Relaxed surfaces of NdOsGeSi2 (I4mm)

Miller indices refer to the conventional cell with roughly a = 4.3 Å, c = 10.1 Å. A slab's termination, or an adsorbate's site, needn't be the most stable one. Unless it was free, the lattice is the bulk crystal's, which may come from another functional.

A (001) slab (6 Ge, 6 Nd, 6 Os and 12 Si atoms), relaxed in r2SCAN with the first 10 atoms held:
30
Lattice="4.2685 0 0 0 8.537 0 0 0 29.0639" pbc="T T F"
Ge 2.134 2.134 12.828
Ge 2.134 6.403 12.828
Nd 0 0 13.579
Nd 0 4.268 13.579
Os 2.134 2.134 15.237
Os 2.134 6.403 15.237
Si 2.134 0 16.236
Si 0 2.134 16.236
Si 2.134 4.268 16.236
Si 0 6.403 16.236
Ge 0 0.002 7.743
Ge 0 4.266 7.743
Nd 2.135 2.134 8.484
Nd 2.134 6.403 8.493
Os 0.001 4.27 10.153
Os 0.001 8.535 10.153
Si 2.135 0.015 11.172
Si 0.004 2.134 11.172
Si 2.135 4.254 11.172
Si 0.001 6.403 11.174
Ge 4.266 0.015 17.951
Ge 4.266 4.254 17.951
Nd 2.146 6.403 18.5
Nd 2.128 2.134 18.588
Os 4.245 4.273 20.406
Os 4.245 8.532 20.406
Si 4.267 2.134 20.992
Si 2.145 4.757 21.085
Si 2.145 8.048 21.085
Si 0.49 6.403 21.222

A (100) slab (6 Ge, 6 Nd, 6 Os and 12 Si atoms), relaxed in r2SCAN:
30
Lattice="4.2685 0 0 0 10.1363 0 0 0 26.1912" pbc="T T F"
Ge 0 4.206 7.716
Si 2.134 7.693 7.673
Si 2.134 2.679 7.772
Os 0 6.671 7.824
Nd 0 10.12 7.951
Os 2.134 1.627 9.914
Si 0 2.666 9.896
Nd 2.134 5.073 9.881
Si 0 7.64 9.887
Ge 2.134 9.334 9.923
Si 2.134 2.652 12.017
Ge 0 4.309 12.006
Os 0 6.717 12.044
Si 2.134 7.701 12.018
Nd 0 10.11 12.064
Os 2.134 1.649 14.147
Nd 2.134 5.042 14.127
Si 0 2.633 14.173
Si 0 7.72 14.174
Ge 2.134 9.377 14.186
Nd 0 0.005 16.311
Si 2.134 2.572 16.304
Ge 0 4.266 16.269
Os 0 6.695 16.277
Si 2.134 7.735 16.296
Nd 2.134 5.052 18.24
Os 2.134 1.603 18.367
Si 0 7.747 18.419
Si 0 2.625 18.518
Ge 2.134 9.274 18.475

A (101) slab (4 Ge, 4 Nd, 4 Os and 8 Si atoms), relaxed in r2SCAN with the first 8 atoms held:
20
Lattice="4.2685 0 0 -2.1342 5.4992 0 0 0 30.2246" pbc="T T F"
Ge 0 2.297 12.338
Os 0 4.517 13.273
Si 2.134 5.437 13.661
Nd 2.134 2.16 14.597
Si 0 4.609 15.628
Ge 0 0.64 16.272
Os 0 2.86 17.207
Si 2.134 3.78 17.595
Si 2.134 2.482 7.898
Ge 0 3.921 8.355
Os 2.134 0.65 9.354
Si 0 1.609 9.739
Nd 2.134 3.864 10.751
Si 2.134 0.773 11.703
Nd 2.134 0.498 18.519
Si 0 2.87 19.553
Ge 2.134 4.519 20.145
Os 0 1.191 21.166
Si 2.134 1.983 21.758
Nd 0 4.311 22.175

A (112) slab (6 Ge, 6 Nd, 6 Os and 12 Si atoms), relaxed in r2SCAN with the first 10 atoms held:
30
Lattice="5.8988 0 0 0 6.0366 0 0 0 29.719" pbc="T T F"
Ge 0.597 0 12.946
Nd 1.242 3.018 13.331
Si 4.297 1.509 13.393
Si 4.297 4.527 13.393
Os 2.667 0 14.179
Ge 4.951 3.018 15.54
Nd 5.596 0 15.924
Si 2.752 1.509 15.987
Si 2.752 4.527 15.987
Os 1.122 3.018 16.773
Ge 3.622 0 7.774
Si 1.57 1.555 8.296
Nd 4.439 3.018 8.322
Si 1.57 4.481 8.296
Os 5.762 0 8.928
Ge 2.176 3.018 10.338
Nd 2.776 0 10.82
Si 5.812 1.433 10.821
Si 5.812 4.603 10.821
Os 4.247 3.018 11.579
Ge 3.423 0 18.082
Si 1.229 1.502 18.572
Nd 4.002 3.018 18.553
Si 1.229 4.534 18.572
Os 5.475 0 19.372
Nd 2.624 0 20.95
Si 5.553 1.618 21.026
Ge 1.79 3.018 21.01
Si 5.553 4.418 21.026
Os 3.986 3.018 21.854

A (105) slab (6 Ge, 6 Nd, 6 Os and 12 Si atoms), relaxed in r2SCAN with the first 12 atoms held:
30
Lattice="4.2685 0 0 -2.1342 11.8136 0 0 0 26.1602" pbc="T T F"
Si 2.134 11.014 11.075
Nd 2.134 4.09 11.422
Ge 0 1.84 11.66
Os 0 6.73 12.005
Si 0 9.086 11.991
Si 2.134 7.158 12.907
Nd 2.134 0.235 13.254
Ge 2.134 9.798 13.491
Os 0 2.874 13.836
Si 0 5.23 13.822
Si 2.134 3.302 14.738
Nd 0 8.192 15.085
Nd 0 0.139 7.915
Ge 0 9.707 7.928
Si 2.136 4.977 8.318
Os 2.134 2.571 8.448
Si 0 3.146 9.223
Nd 2.134 7.907 9.563
Ge 0 5.641 9.794
Si 2.133 1.121 10.243
Os 0 10.572 10.157
Ge 2.135 5.938 15.402
Si 0 1.443 15.736
Os 2.134 10.841 15.694
Si -0.001 11.568 16.421
Nd 0.001 4.288 16.825
Si 2.135 9.221 17.238
Ge 2.134 2.019 17.265
Os 2.134 7.039 17.557
Si 0 7.044 18.357

A (103) slab (6 Ge, 6 Nd, 6 Os and 12 Si atoms), relaxed in r2SCAN with the first 14 atoms held:
30
Lattice="4.2685 0 0 -2.1342 8.1658 0 0 0 31.4381" pbc="T T F"
Os 0 0.811 12.298
Nd 0 6.274 12.323
Si 2.134 1.43 13.081
Ge 2.134 4.134 13.058
Si 2.134 7.923 14.406
Os 2.134 5.63 14.948
Nd 0 2.927 14.972
Ge 2.134 0.787 15.708
Si 0 6.249 15.73
Si 2.134 4.576 17.055
Os 2.134 2.283 17.597
Nd 2.134 7.746 17.621
Si 0 2.902 18.38
Ge 0 5.606 18.357
Ge 0 2.825 7.811
Si 0 6.521 9.131
Os 0 4.186 9.65
Nd 2.134 1.423 9.786
Si 2.134 4.866 10.371
Ge 2.134 7.437 10.401
Si 0 3.107 11.762
Si 2.134 1.245 19.689
Nd 2.134 4.348 20.207
Os 0 7.088 20.281
Si 2.134 7.83 20.972
Ge 0 2.295 21.053
Si 0 5.767 22.09
Nd 2.134 1.075 22.712
Os 0 3.762 22.97
Si 2.134 3.907 23.764

A (213) slab (7 Ge, 7 Nd, 7 Os and 14 Si atoms), relaxed in r2SCAN with the first 11 atoms held:
35
Lattice="5.8988 0 0 1.5444 9.4189 0 0 0 26.6925" pbc="T T F"
Si 5.841 2.911 11.929
Os 4.211 1.244 12.269
Nd 2.786 4.379 12.284
Ge 2.141 7.387 12.746
Si 5.841 5.813 12.76
Si 5.841 8.714 13.591
Nd 1.242 0.764 13.946
Os 4.211 7.047 13.931
Si 4.297 2.197 14.422
Ge 6.495 3.771 14.408
Si 4.297 5.099 15.253
Ge 5.127 8.783 7.883
Si 3.103 7.351 7.96
Si 1.496 0.857 8.751
Os 7.277 8.583 8.962
Nd 4.368 2.177 9.113
Ge 3.737 5.289 9.278
Si 1.493 3.475 9.486
Si 1.46 6.541 10.185
Os 5.759 4.837 10.566
Nd 4.361 7.97 10.783
Ge 2.139 1.572 11.105
Si 7.361 9.359 11.161
Os 2.666 3.419 15.61
Nd 1.191 6.586 15.661
Ge 4.977 0.196 16.034
Si 4.253 8.025 16.065
Si 2.758 1.474 16.958
Nd 5.687 3 17.166
Os 2.664 9.271 17.232
Si 2.738 4.529 17.642
Ge 4.859 5.853 18.019
Si 2.683 7.388 18.533
Nd 5.649 8.645 18.643
Os 1.189 5.682 18.811
